Relaxed structures from a DFT study of Cl on S's site in free-standing monolayer WS2 (2H) under 2% biaxial compression

They can include metastable forms and reference structures, such as a clean host or a free molecule. Learned potentials proposed many of the starting structures, and made any amorphous part.

A slab (ClS71W36, charge +1), relaxed in HSE06:
108
Lattice="18.5744 0 0 -9.2872 16.0859 0 0 0 19" pbc="T T F"
S -0.002 1.786 7.931
S 3.086 1.798 7.893
S 6.187 1.789 7.882
S 9.286 1.788 7.877
S 12.385 1.789 7.882
S 15.485 1.798 7.893
S -1.556 4.455 7.893
S 1.553 4.454 7.893
S 4.641 4.467 7.885
S 7.738 4.468 7.877
S 10.834 4.468 7.877
S 13.931 4.467 7.885
S -3.098 7.144 7.882
S -0.001 7.137 7.886
S 3.095 7.144 7.882
S 6.191 7.148 7.877
S 9.286 7.148 7.876
S 12.381 7.148 7.877
S -4.646 9.829 7.877
S -1.55 9.826 7.877
S 1.547 9.826 7.877
S 4.643 9.829 7.877
S 7.739 9.829 7.877
S 10.833 9.829 7.877
S -6.197 12.512 7.882
S -3.1 12.512 7.877
S -0.001 12.51 7.875
S 3.098 12.512 7.877
S 6.194 12.512 7.882
S 9.286 12.512 7.885
S -7.755 15.192 7.893
S -4.655 15.197 7.886
S -1.552 15.194 7.877
S 1.549 15.193 7.877
S 4.652 15.197 7.886
S 7.752 15.192 7.893
W 3.085 0.004 9.473
W 6.188 0.001 9.461
W 9.286 0 9.457
W 12.383 0.001 9.461
W 15.486 0.004 9.473
W 1.564 2.69 9.481
W 4.646 2.682 9.47
W 7.739 2.682 9.459
W 10.833 2.682 9.459
W 13.926 2.682 9.47
W 17.007 2.69 9.481
W -0.001 5.35 9.473
W 3.098 5.363 9.47
W 6.192 5.362 9.461
W 9.286 5.362 9.457
W 12.379 5.362 9.461
W 15.474 5.363 9.47
W -1.55 8.04 9.461
W 1.548 8.04 9.461
W 4.644 8.042 9.459
W 7.739 8.042 9.457
W 10.833 8.042 9.457
W 13.928 8.042 9.459
W -3.098 10.723 9.457
W -0.001 10.722 9.456
W 3.095 10.722 9.457
W 6.191 10.721 9.459
W 9.286 10.72 9.461
W 12.381 10.721 9.459
W -4.648 13.404 9.461
W -1.55 13.405 9.456
W 1.547 13.404 9.456
W 4.645 13.404 9.461
W 7.738 13.4 9.47
W 10.834 13.4 9.47
W 9.286 16.064 9.481
S 6.198 1.786 11.044
S 9.286 1.786 11.038
S 12.373 1.786 11.044
S 4.651 4.472 11.048
S 7.741 4.468 11.04
S 10.831 4.468 11.04
S 13.921 4.472 11.048
S -0.001 7.149 11.044
S 9.286 7.148 11.038
S -3.101 7.156 11.044
S 3.098 7.156 11.044
S 6.193 7.15 11.04
S 12.379 7.15 11.04
S -4.644 9.83 11.039
S -1.549 9.831 11.038
S 1.546 9.831 11.038
S 4.642 9.829 11.039
S 7.737 9.826 11.04
S 10.834 9.826 11.04
S -6.188 12.503 11.044
S -3.096 12.51 11.038
S -0.001 12.51 11.035
S 3.093 12.51 11.038
S 6.185 12.503 11.044
S 9.286 12.5 11.048
S -4.644 15.191 11.044
S -1.548 15.191 11.038
S 1.545 15.19 11.038
S 4.641 15.19 11.044
Cl -0.001 1.786 11.125
S 3.11 1.787 11.057
S 15.461 1.787 11.057
S -1.558 4.481 11.057
S 1.555 4.481 11.057
S -7.733 15.177 11.057
S 7.73 15.177 11.057

A slab (ClS71W36, net moment 1 μB), relaxed in HSE06:
108
Lattice="18.5744 0 0 -9.2872 16.0859 0 0 0 19" pbc="T T F"
S 3.123 1.775 7.749
S 1.551 4.498 7.749
S 6.204 1.783 7.782
S 9.295 1.786 7.798
S 12.391 1.787 7.815
S -1.56 4.433 7.837
S 4.653 4.473 7.776
S 7.749 4.47 7.789
S 10.843 4.468 7.807
S 13.937 4.463 7.824
S -3.096 7.137 7.819
S -0.009 7.141 7.805
S 12.386 7.147 7.813
S 3.098 7.162 7.782
S 6.198 7.157 7.789
S 9.293 7.153 7.802
S -4.646 9.829 7.814
S -1.553 9.826 7.808
S 1.545 9.833 7.798
S 4.646 9.837 7.798
S 7.744 9.837 7.807
S 10.835 9.834 7.813
S -6.202 12.517 7.819
S -3.101 12.509 7.808
S -0.001 12.51 7.803
S 3.099 12.516 7.806
S 6.195 12.518 7.815
S 9.286 12.519 7.824
S -7.776 15.199 7.837
S -4.656 15.188 7.804
S -1.547 15.188 7.798
S 1.554 15.193 7.806
S 4.656 15.199 7.824
S -0.02 1.776 7.857
S 15.497 1.795 7.85
S 7.756 15.204 7.85
W 1.594 2.707 9.282
W 3.084 0.012 9.38
W 6.191 0.003 9.372
W 9.286 -0.001 9.38
W 12.382 -0.001 9.395
W 15.479 0 9.424
W 4.651 2.679 9.351
W 7.74 2.681 9.37
W 10.834 2.68 9.386
W 13.924 2.681 9.409
W 0.005 5.346 9.381
W 3.099 5.369 9.351
W 6.196 5.364 9.363
W 9.289 5.362 9.379
W 12.383 5.361 9.396
W 15.478 5.357 9.41
W -4.643 8.041 9.395
W -1.547 8.04 9.39
W 1.55 8.041 9.372
W 4.645 8.043 9.37
W 7.74 8.044 9.379
W 10.836 8.043 9.39
W -6.193 10.725 9.395
W -3.096 10.724 9.39
W -0.001 10.722 9.382
W 3.094 10.723 9.38
W 6.19 10.723 9.386
W 9.287 10.724 9.395
W -4.646 13.407 9.39
W -1.55 13.405 9.382
W 1.546 13.404 9.384
W 4.642 13.404 9.395
W 7.736 13.399 9.409
W 10.83 13.407 9.41
W 18.564 0.002 9.452
W 17.023 2.671 9.452
S 3.078 1.813 10.931
S 6.185 1.793 10.947
S 1.562 4.44 10.931
S 4.644 4.468 10.931
S 3.098 7.141 10.947
S 9.279 1.787 10.959
S 12.367 1.784 10.977
S 15.444 1.786 11.004
S -1.538 4.487 10.992
S 7.734 4.468 10.951
S 10.827 4.468 10.967
S 13.922 4.472 10.987
S 0.011 7.14 10.957
S 6.189 7.144 10.951
S 9.283 7.147 10.963
S -3.093 7.155 10.977
S 12.38 7.15 10.974
S -4.642 9.831 10.973
S -1.544 9.83 10.968
S 1.548 9.824 10.958
S 4.639 9.823 10.959
S 7.735 9.824 10.967
S 10.835 9.827 10.974
S -6.185 12.51 10.977
S -3.094 12.514 10.968
S -0.002 12.51 10.963
S 3.089 12.505 10.966
S 6.181 12.498 10.977
S 9.286 12.502 10.987
S -7.718 15.191 10.992
S -4.647 15.206 10.957
S -1.553 15.196 10.958
S 1.539 15.19 10.966
S 4.63 15.184 10.985
S 7.721 15.163 11.004
Cl -0.158 1.696 11.251

A slab (ClS71W36, net moment 1 μB), relaxed in HSE06:
108
Lattice="18.5744 0 0 -9.2872 16.0859 0 0 0 19" pbc="T T F"
S 3.076 1.797 7.849
S 6.182 1.788 7.814
S 9.278 1.787 7.798
S 12.369 1.784 7.782
S 15.45 1.776 7.75
S 1.558 4.434 7.837
S -1.553 4.499 7.75
S 4.636 4.465 7.823
S 7.73 4.47 7.806
S 10.824 4.471 7.789
S 13.92 4.475 7.777
S 0.007 7.142 7.804
S 3.094 7.138 7.819
S 6.186 7.149 7.812
S -3.1 7.163 7.782
S 9.279 7.154 7.801
S 12.375 7.158 7.789
S -4.648 9.838 7.797
S -1.547 9.833 7.797
S 1.551 9.827 7.807
S 4.644 9.83 7.813
S 7.737 9.835 7.812
S 10.829 9.838 7.806
S -6.197 12.519 7.814
S -3.101 12.517 7.805
S 0 12.511 7.802
S 3.1 12.51 7.807
S 6.2 12.518 7.819
S 9.286 12.52 7.823
S -7.757 15.205 7.849
S -4.657 15.2 7.822
S -1.555 15.194 7.805
S 1.546 15.19 7.797
S 4.654 15.19 7.804
S 7.774 15.201 7.837
S 0.019 1.776 7.855
W 16.981 2.708 9.283
W 3.094 0.001 9.422
W 6.191 0 9.394
W 9.287 0 9.379
W 12.382 0.004 9.372
W 15.489 0.013 9.381
W 4.649 2.682 9.408
W 7.739 2.682 9.386
W 10.832 2.683 9.37
W 13.921 2.681 9.352
W -0.007 5.347 9.38
W -3.1 5.37 9.352
W 3.094 5.358 9.41
W 6.19 5.363 9.395
W 9.284 5.363 9.379
W 12.377 5.366 9.363
W -4.646 8.045 9.37
W -1.552 8.042 9.372
W 1.545 8.041 9.39
W 4.642 8.042 9.394
W 7.737 8.044 9.389
W 10.832 8.045 9.378
W -6.192 10.724 9.385
W -3.096 10.724 9.379
W -0.001 10.723 9.382
W 3.095 10.725 9.39
W 6.191 10.726 9.394
W 9.286 10.725 9.394
W -7.737 13.4 9.408
W -4.644 13.405 9.394
W -1.548 13.405 9.383
W 1.548 13.406 9.382
W 4.644 13.408 9.39
W 7.743 13.408 9.41
W 0.009 0.004 9.451
W 1.549 2.671 9.451
S 12.387 1.794 10.947
S 15.495 1.815 10.931
S -1.563 4.441 10.932
S 13.929 4.469 10.932
S -3.1 7.142 10.947
S 3.128 1.786 11.003
S 6.206 1.785 10.976
S 9.294 1.789 10.958
S 1.536 4.488 10.992
S 4.65 4.472 10.987
S 7.745 4.469 10.966
S 10.838 4.47 10.951
S -0.012 7.141 10.957
S 9.29 7.148 10.962
S 12.383 7.146 10.951
S 3.091 7.156 10.977
S 6.192 7.151 10.973
S -4.641 9.824 10.958
S -1.55 9.825 10.957
S 1.542 9.831 10.967
S 4.641 9.832 10.972
S 7.738 9.828 10.973
S 10.838 9.825 10.966
S -6.183 12.499 10.976
S -3.091 12.506 10.965
S 0.001 12.511 10.962
S 3.092 12.516 10.967
S 6.184 12.512 10.977
S 9.287 12.503 10.986
S -7.722 15.164 11.003
S -4.632 15.185 10.984
S -1.541 15.191 10.965
S 1.551 15.197 10.957
S 4.645 15.207 10.957
S 7.717 15.192 10.992
Cl 0.156 1.696 11.25

A slab (ClS71W36, charge -1), relaxed in HSE06:
108
Lattice="18.5744 0 0 -9.2872 16.0859 0 0 0 19" pbc="T T F"
S -0.048 1.815 7.49
S 3.083 1.814 7.495
S 6.191 1.795 7.53
S 9.295 1.79 7.549
S 4.645 4.474 7.541
S 7.743 4.47 7.549
S 3.092 7.147 7.548
S -4.642 9.822 7.549
S 10.835 9.826 7.548
S -6.198 12.508 7.529
S -3.089 12.502 7.533
S 0.009 12.506 7.545
S 6.191 12.515 7.547
S 9.283 12.507 7.541
S -7.768 15.189 7.494
S -4.634 15.187 7.505
S -1.536 15.191 7.533
S 12.402 1.79 7.57
S 15.543 1.824 7.64
S -1.548 4.394 7.64
S 1.538 4.447 7.554
S 10.84 4.468 7.562
S 13.935 4.466 7.576
S -3.088 7.131 7.57
S -0.003 7.121 7.568
S 9.288 7.149 7.556
S 12.386 7.145 7.562
S 6.191 7.151 7.553
S -1.543 9.815 7.554
S 1.55 9.821 7.555
S 4.646 9.829 7.555
S 7.738 9.83 7.552
S 3.105 12.513 7.554
S 1.563 15.195 7.554
S 4.666 15.209 7.568
S 7.752 15.211 7.552
W 3.088 0.004 9.065
W 6.188 0 9.1
W 9.289 -0.001 9.124
W 12.393 -0.001 9.144
W 0.055 0.076 9.058
W 1.509 2.594 9.06
W 4.632 2.679 9.108
W 7.734 2.678 9.122
W 10.836 2.678 9.139
W 3.1 5.356 9.119
W 6.191 5.358 9.126
W 9.285 5.361 9.135
W 12.382 5.362 9.148
W -4.641 8.043 9.139
W -1.542 8.035 9.144
W 1.548 8.033 9.136
W 4.64 8.039 9.133
W 7.738 8.043 9.133
W 10.835 8.045 9.135
W -6.192 10.73 9.122
W -3.094 10.722 9.124
W 0.003 10.721 9.129
W 3.098 10.722 9.132
W 6.193 10.729 9.133
W 9.29 10.726 9.126
W -7.743 13.416 9.107
W -4.645 13.408 9.099
W -1.546 13.404 9.114
W 1.552 13.404 9.129
W 4.653 13.409 9.136
W 7.747 13.404 9.118
W 15.498 0.007 9.16
W 13.925 2.696 9.168
W 0.004 5.342 9.161
W 15.463 5.36 9.167
W -1.449 2.624 9.272
S 3.042 1.757 10.674
S 6.171 1.778 10.69
S 9.277 1.783 10.707
S 12.373 1.782 10.73
S 1.558 4.389 10.68
S 4.637 4.455 10.698
S 7.733 4.461 10.709
S 10.827 4.467 10.72
S 13.918 4.476 10.747
S 0.009 7.141 10.727
S 3.094 7.132 10.714
S 6.19 7.144 10.71
S -3.096 7.16 10.73
S 9.285 7.151 10.714
S 12.38 7.157 10.72
S -4.645 9.842 10.707
S -1.547 9.834 10.711
S 1.549 9.827 10.711
S 4.646 9.829 10.712
S 7.743 9.835 10.71
S 10.838 9.84 10.708
S -6.194 12.533 10.689
S -3.102 12.521 10.69
S -0.004 12.513 10.703
S 3.1 12.512 10.711
S 6.205 12.521 10.713
S 9.295 12.523 10.697
S -4.662 15.202 10.664
S -1.559 15.193 10.69
S 1.545 15.189 10.711
S 4.656 15.188 10.727
S 7.813 15.224 10.679
S -7.741 15.253 10.673
S 15.451 1.779 10.755
S -1.555 4.496 10.755
Cl -0.325 1.978 11.51

A slab (ClS71W36, charge -1), relaxed in HSE06:
108
Lattice="18.5744 0 0 -9.2872 16.0859 0 0 0 19" pbc="T T F"
S -0.037 1.766 7.617
S 3.117 1.78 7.581
S 6.204 1.785 7.628
S 1.552 4.49 7.581
S 4.658 4.476 7.621
S 7.753 4.471 7.645
S -0.01 7.14 7.646
S 3.1 7.161 7.628
S 6.201 7.159 7.645
S 1.547 9.835 7.648
S -4.656 15.187 7.646
S -1.544 15.189 7.648
S 9.299 1.788 7.655
S 12.399 1.787 7.675
S -1.557 4.397 7.707
S 10.847 4.469 7.67
S 13.938 4.464 7.687
S -3.094 7.125 7.681
S 12.388 7.147 7.677
S 9.297 7.154 7.665
S -4.648 9.827 7.674
S -1.554 9.825 7.661
S 4.65 9.84 7.655
S 7.746 9.84 7.67
S 10.836 9.836 7.677
S -6.212 12.525 7.681
S -3.103 12.509 7.661
S 0.001 12.512 7.655
S 3.105 12.52 7.664
S 6.199 12.525 7.675
S 9.287 12.52 7.687
S -7.806 15.22 7.707
S 1.56 15.196 7.664
S 4.668 15.206 7.689
S 15.535 1.808 7.752
S 7.786 15.231 7.753
W 1.535 2.673 9.082
W 3.089 0.025 9.214
W 6.188 0.004 9.217
W 9.286 0 9.233
W 4.643 2.682 9.189
W 7.737 2.68 9.223
W 10.837 2.678 9.247
W 0.018 5.343 9.215
W 3.097 5.361 9.189
W 6.195 5.364 9.214
W 9.289 5.362 9.239
W -1.542 8.035 9.242
W 1.55 8.037 9.217
W 4.642 8.041 9.223
W 7.741 8.044 9.239
W -3.095 10.724 9.245
W 0 10.722 9.233
W 3.096 10.723 9.233
W 6.19 10.727 9.247
W -4.647 13.414 9.242
W -1.549 13.406 9.233
W 1.547 13.404 9.239
W 12.387 0 9.257
W 15.479 0 9.302
W 0.01 0.119 9.341
W -1.441 2.63 9.341
W 13.92 2.69 9.273
W 15.476 5.346 9.275
W 12.387 5.362 9.26
W -4.638 8.04 9.256
W 10.838 8.044 9.253
W -6.191 10.73 9.256
W 9.289 10.727 9.26
W 4.646 13.409 9.257
W 7.742 13.39 9.273
W 10.82 13.41 9.275
S 3.035 1.823 10.754
S 6.171 1.794 10.792
S 9.275 1.787 10.813
S 12.369 1.784 10.843
S 1.549 4.397 10.754
S -1.508 4.476 10.85
S 4.635 4.463 10.774
S 7.729 4.466 10.805
S 10.827 4.467 10.827
S -3.082 7.148 10.835
S 0.018 7.128 10.801
S 3.091 7.128 10.792
S 6.184 7.141 10.805
S 9.282 7.146 10.823
S 12.385 7.152 10.836
S -4.638 9.833 10.831
S -1.541 9.827 10.819
S 1.548 9.818 10.806
S 4.637 9.819 10.813
S 7.734 9.824 10.827
S 10.838 9.83 10.836
S -6.185 12.523 10.835
S -3.095 12.519 10.819
S -0.003 12.509 10.814
S 3.088 12.503 10.821
S 6.182 12.501 10.843
S -7.713 15.223 10.85
S -4.653 15.218 10.801
S -1.558 15.198 10.806
S 1.538 15.19 10.821
S 15.459 1.797 10.86
S 13.926 4.471 10.854
S 9.287 12.505 10.854
S 4.629 15.184 10.855
S 7.738 15.17 10.86
Cl -0.282 1.625 11.419

A slab (ClS71W36, charge -2, net moment 1 μB), relaxed in HSE06:
108
Lattice="18.5744 0 0 -9.2872 16.0859 0 0 0 19" pbc="T T F"
S -0.024 1.798 7.353
S 3.102 1.801 7.369
S 6.2 1.788 7.431
S 1.546 4.492 7.4
S 4.651 4.475 7.432
S 3.094 7.156 7.444
S -6.19 12.5 7.432
S -3.091 12.502 7.446
S 6.183 12.506 7.446
S 9.283 12.498 7.434
S -7.75 15.175 7.369
S -4.643 15.19 7.418
S -1.54 15.189 7.446
S 7.716 15.179 7.402
S 9.3 1.787 7.464
S 12.407 1.788 7.478
S 7.749 4.467 7.457
S 10.845 4.464 7.479
S 13.936 4.463 7.495
S -3.087 7.124 7.478
S -0.012 7.13 7.463
S 9.293 7.144 7.468
S 12.39 7.14 7.479
S 6.194 7.151 7.455
S -4.64 9.816 7.464
S -1.548 9.818 7.465
S 1.545 9.826 7.457
S 4.642 9.829 7.456
S 7.738 9.825 7.455
S 10.839 9.82 7.458
S 0.003 12.508 7.457
S 3.096 12.514 7.458
S 1.557 15.195 7.465
S 4.653 15.209 7.465
S 15.57 1.841 7.562
S -1.551 4.359 7.56
W 18.555 0.027 8.905
W 1.51 2.682 8.905
W 3.064 0.016 8.959
W 6.184 0 9.008
W 4.632 2.676 8.991
W 7.734 2.675 9.031
W 0.016 5.341 9.042
W 3.093 5.356 9.006
W 6.19 5.358 9.026
W 9.287 5.357 9.048
W 1.545 8.035 9.032
W 4.64 8.039 9.033
W 7.739 8.041 9.039
W 10.837 8.042 9.048
W -6.191 10.728 9.031
W -3.096 10.723 9.037
W 0 10.721 9.038
W 3.095 10.722 9.035
W 6.191 10.725 9.033
W 9.288 10.724 9.027
W -7.743 13.414 8.992
W -4.649 13.408 9.009
W -1.551 13.404 9.029
W 1.548 13.403 9.039
W 4.647 13.408 9.034
W 7.741 13.407 9.008
W -0.002 16.083 9.038
W 6.216 16.079 9.045
W 10.842 2.672 9.054
W 13.925 2.691 9.079
W 12.385 5.358 9.065
W 15.466 5.357 9.079
W -4.634 8.037 9.054
W -1.544 8.034 9.051
W 3.103 16.084 9.052
W -1.357 2.571 9.194
S 3.01 1.794 10.537
S -7.789 15.259 10.539
S 6.159 1.782 10.591
S 9.275 1.782 10.619
S 12.382 1.775 10.647
S 1.548 4.396 10.577
S 4.629 4.449 10.586
S 7.727 4.46 10.615
S 10.828 4.462 10.635
S 0.012 7.13 10.621
S 3.091 7.128 10.606
S 6.186 7.141 10.612
S 9.283 7.149 10.624
S -3.086 7.152 10.646
S 12.383 7.155 10.636
S -4.646 9.839 10.619
S -1.547 9.832 10.621
S 1.549 9.822 10.614
S 4.644 9.827 10.613
S 7.741 9.835 10.613
S 10.835 9.842 10.615
S -6.204 12.538 10.592
S -3.109 12.523 10.604
S -0.006 12.512 10.614
S 3.1 12.511 10.615
S 6.206 12.523 10.607
S 9.295 12.53 10.587
S -4.686 15.215 10.563
S -1.567 15.195 10.604
S 1.544 15.187 10.622
S 4.664 15.189 10.623
S 7.801 15.224 10.579
S 15.489 1.771 10.654
S -1.529 4.465 10.654
S 13.929 4.467 10.657
Cl -0.299 1.95 11.647

A slab (ClS71W36, charge +1), relaxed in rev-vdW-DF2:
108
Lattice="18.6587 0 0 -9.3293 16.1589 0 0 0 19" pbc="T T F"
S 0 1.796 7.908
S 3.103 1.807 7.872
S 6.217 1.798 7.864
S 9.33 1.797 7.861
S 12.442 1.798 7.865
S 15.555 1.807 7.874
S -1.562 4.478 7.873
S 1.561 4.478 7.873
S 4.664 4.489 7.867
S 7.774 4.489 7.86
S 10.884 4.489 7.861
S 13.994 4.488 7.868
S -3.111 7.178 7.864
S 0 7.172 7.868
S 3.111 7.178 7.865
S 6.22 7.181 7.861
S 9.329 7.181 7.859
S 12.438 7.181 7.861
S -4.666 9.874 7.86
S -1.555 9.872 7.861
S 1.556 9.872 7.862
S 4.666 9.875 7.861
S 7.775 9.875 7.861
S 10.883 9.874 7.861
S -6.224 12.569 7.864
S -3.113 12.569 7.861
S 0 12.568 7.86
S 3.114 12.57 7.862
S 6.224 12.569 7.866
S 9.329 12.568 7.867
S -7.788 15.261 7.873
S -4.674 15.266 7.868
S -1.557 15.263 7.861
S 1.558 15.263 7.862
S 4.674 15.266 7.869
S 7.788 15.261 7.874
W 3.1 0.006 9.47
W 6.218 0.002 9.462
W 9.329 0.001 9.459
W 12.441 0.002 9.463
W 15.559 0.006 9.472
W 1.572 2.704 9.477
W 4.668 2.696 9.47
W 7.775 2.695 9.46
W 10.883 2.695 9.461
W 13.99 2.696 9.471
W 17.086 2.704 9.477
W 0 5.375 9.471
W 3.114 5.388 9.47
W 6.222 5.388 9.462
W 9.329 5.387 9.459
W 12.436 5.388 9.462
W 15.544 5.388 9.471
W -1.556 8.077 9.462
W 1.556 8.077 9.463
W 4.667 8.079 9.461
W 7.775 8.079 9.459
W 10.883 8.079 9.459
W 13.992 8.079 9.46
W -3.111 10.772 9.459
W 0 10.772 9.459
W 3.111 10.772 9.46
W 6.221 10.771 9.461
W 9.329 10.769 9.463
W 12.438 10.771 9.46
W -4.668 13.466 9.462
W -1.556 13.466 9.458
W 1.556 13.466 9.459
W 4.668 13.466 9.464
W 7.775 13.462 9.471
W 10.884 13.461 9.47
W 9.33 16.14 9.478
Cl 0 1.796 11.141
S 3.124 1.797 11.072
S 6.226 1.795 11.062
S 9.329 1.796 11.058
S 12.432 1.796 11.063
S 15.535 1.797 11.074
S -1.563 4.501 11.073
S 1.563 4.5 11.073
S 4.673 4.494 11.067
S 7.777 4.49 11.059
S 10.881 4.49 11.06
S 13.985 4.494 11.067
S -3.114 7.188 11.063
S 0 7.181 11.062
S 3.113 7.188 11.063
S 6.222 7.183 11.06
S 9.329 7.181 11.058
S 12.436 7.184 11.06
S -4.665 9.875 11.058
S -1.555 9.876 11.058
S 1.555 9.875 11.058
S 4.665 9.875 11.059
S 7.774 9.871 11.06
S 10.885 9.872 11.06
S -6.216 12.562 11.062
S -3.11 12.568 11.057
S 0 12.568 11.056
S 3.11 12.568 11.059
S 6.216 12.561 11.064
S 9.33 12.558 11.068
S -7.768 15.248 11.073
S 7.769 15.249 11.074
S -4.665 15.262 11.061
S -1.555 15.261 11.057
S 1.554 15.261 11.058
S 4.666 15.262 11.063

A slab (ClS71W36, net moment 1 μB), relaxed in rev-vdW-DF2:
108
Lattice="18.6587 0 0 -9.3293 16.1589 0 0 0 19" pbc="T T F"
S -0.019 1.785 7.832
S 3.122 1.801 7.76
S 6.226 1.795 7.778
S 9.334 1.796 7.79
S 12.446 1.796 7.802
S 15.566 1.802 7.826
S -1.563 4.457 7.818
S 1.566 4.495 7.76
S 4.672 4.493 7.777
S 7.781 4.491 7.783
S 10.89 4.489 7.795
S 13.999 4.483 7.808
S -3.108 7.169 7.803
S -0.005 7.168 7.795
S 3.113 7.188 7.778
S 6.225 7.186 7.783
S 9.333 7.184 7.791
S 12.442 7.18 7.798
S -4.667 9.874 7.798
S -1.558 9.871 7.792
S 1.554 9.874 7.788
S 4.667 9.879 7.79
S 7.777 9.88 7.795
S 10.884 9.878 7.798
S -6.23 12.576 7.803
S -3.114 12.567 7.792
S -0.001 12.567 7.791
S 3.114 12.572 7.795
S 6.224 12.574 7.802
S 9.327 12.576 7.808
S -7.806 15.27 7.818
S -4.679 15.263 7.794
S -1.556 15.26 7.788
S 1.56 15.263 7.795
S 4.676 15.268 7.81
S 7.789 15.273 7.827
W 1.577 2.705 9.325
W 3.095 0.021 9.389
W 6.217 0.004 9.383
W 9.328 0 9.388
W 12.439 0.001 9.4
W 15.553 0.002 9.423
W 18.648 0.005 9.444
W 4.672 2.695 9.372
W 7.774 2.695 9.383
W 10.883 2.693 9.393
W 13.991 2.692 9.412
W 17.102 2.681 9.444
W 0.011 5.363 9.389
W 3.114 5.391 9.372
W 6.225 5.389 9.379
W 9.331 5.387 9.388
W 12.44 5.386 9.399
W 15.548 5.38 9.412
W -4.664 8.078 9.397
W -1.553 8.077 9.394
W 1.557 8.075 9.383
W 4.666 8.078 9.383
W 7.776 8.08 9.388
W 10.885 8.08 9.394
W -6.221 10.774 9.397
W -3.11 10.773 9.393
W -0.001 10.77 9.388
W 3.109 10.771 9.388
W 6.219 10.772 9.393
W 9.329 10.773 9.399
W -4.666 13.469 9.394
W -1.557 13.466 9.388
W 1.554 13.465 9.39
W 4.666 13.466 9.4
W 7.772 13.464 9.412
W 10.878 13.469 9.412
S 3.097 1.818 10.973
S 6.216 1.799 10.981
S 9.323 1.796 10.986
S 12.426 1.794 11.001
S 15.525 1.793 11.026
S -1.549 4.503 11.013
S 1.568 4.466 10.973
S 4.668 4.491 10.97
S 7.772 4.49 10.983
S 10.879 4.489 10.992
S 13.987 4.491 11.008
S -3.107 7.186 10.997
S 0.008 7.169 10.982
S 3.111 7.177 10.981
S 6.22 7.179 10.983
S 9.327 7.181 10.988
S 12.438 7.183 10.995
S -4.663 9.876 10.993
S -1.552 9.875 10.991
S 1.554 9.869 10.983
S 4.662 9.869 10.986
S 7.772 9.871 10.992
S 10.885 9.873 10.995
S -6.214 12.568 10.997
S -3.108 12.57 10.991
S -0.003 12.566 10.986
S 3.105 12.563 10.99
S 6.212 12.558 11.001
S 9.328 12.561 11.008
S 7.761 15.242 11.026
S -7.759 15.259 11.013
S -4.672 15.275 10.982
S -1.56 15.264 10.983
S 1.548 15.259 10.99
S 4.656 15.256 11.006
Cl -0.122 1.725 11.24

A slab (ClS71W36, charge -1), relaxed in rev-vdW-DF2:
108
Lattice="18.6587 0 0 -9.3293 16.1589 0 0 0 19" pbc="T T F"
S -0.028 1.78 7.569
S 3.124 1.792 7.567
S 6.231 1.793 7.609
S 9.34 1.796 7.634
S 1.558 4.502 7.567
S 4.676 4.495 7.603
S 7.785 4.491 7.625
S 10.893 4.489 7.647
S -0.011 7.172 7.625
S 3.113 7.192 7.609
S 6.227 7.19 7.625
S 9.336 7.186 7.643
S -4.669 9.872 7.65
S -1.56 9.871 7.639
S 1.554 9.879 7.628
S 4.67 9.884 7.634
S 7.779 9.883 7.647
S -3.116 12.566 7.639
S 0.002 12.569 7.634
S 3.119 12.577 7.643
S 6.226 12.582 7.65
S -4.678 15.257 7.624
S -1.552 15.259 7.628
S 1.568 15.265 7.643
S 12.454 1.794 7.65
S 15.606 1.82 7.724
S -1.565 4.42 7.68
S 13.998 4.486 7.661
S -3.108 7.16 7.654
S 12.442 7.18 7.653
S 10.884 9.879 7.653
S -6.238 12.581 7.654
S 9.328 12.573 7.661
S -7.84 15.287 7.681
S 4.692 15.277 7.665
S 7.825 15.299 7.725
W 1.532 2.678 9.092
W 3.1 0.021 9.212
W 6.214 0.004 9.215
W 9.329 0 9.231
W 4.664 2.694 9.19
W 7.771 2.692 9.221
W 10.887 2.689 9.243
W 0.013 5.367 9.213
W 3.11 5.385 9.19
W 6.221 5.387 9.213
W 9.329 5.386 9.236
W -4.66 8.076 9.249
W -1.55 8.072 9.237
W 1.555 8.073 9.215
W 4.662 8.077 9.221
W 7.774 8.08 9.236
W 10.886 8.08 9.248
W -6.22 10.779 9.249
W -3.11 10.773 9.24
W 0 10.771 9.23
W 3.11 10.772 9.231
W 6.218 10.777 9.243
W -4.668 13.474 9.237
W -1.556 13.466 9.23
W 1.555 13.466 9.236
W 12.446 0.001 9.252
W 15.555 0.004 9.292
W 0.016 0.134 9.322
W -1.434 2.64 9.321
W 13.981 2.704 9.265
W 12.441 5.386 9.253
W 15.542 5.373 9.265
W 9.33 10.774 9.253
W 7.777 13.449 9.265
W 4.669 13.471 9.252
W 10.869 13.467 9.265
S 3.05 1.826 10.773
S 6.199 1.8 10.81
S 9.318 1.795 10.829
S 1.552 4.421 10.772
S 4.655 4.483 10.793
S 7.764 4.486 10.822
S 10.876 4.487 10.842
S -3.098 7.181 10.847
S 0.014 7.16 10.817
S 3.104 7.161 10.81
S 6.212 7.173 10.822
S 9.324 7.179 10.837
S 12.44 7.184 10.849
S -4.661 9.877 10.843
S -1.549 9.872 10.833
S 1.555 9.863 10.821
S 4.658 9.865 10.828
S 7.769 9.869 10.841
S 10.886 9.875 10.849
S -6.214 12.579 10.847
S -3.109 12.575 10.833
S -0.003 12.566 10.829
S 3.104 12.562 10.835
S -4.676 15.284 10.817
S -1.565 15.267 10.821
S 1.547 15.259 10.835
S 12.428 1.792 10.857
S 15.537 1.81 10.867
S -1.522 4.49 10.857
S 13.988 4.491 10.864
S 6.211 12.56 10.857
S 9.329 12.561 10.864
S 7.783 15.244 10.867
S -7.756 15.289 10.858
S 4.657 15.257 10.866
Cl -0.252 1.652 11.433
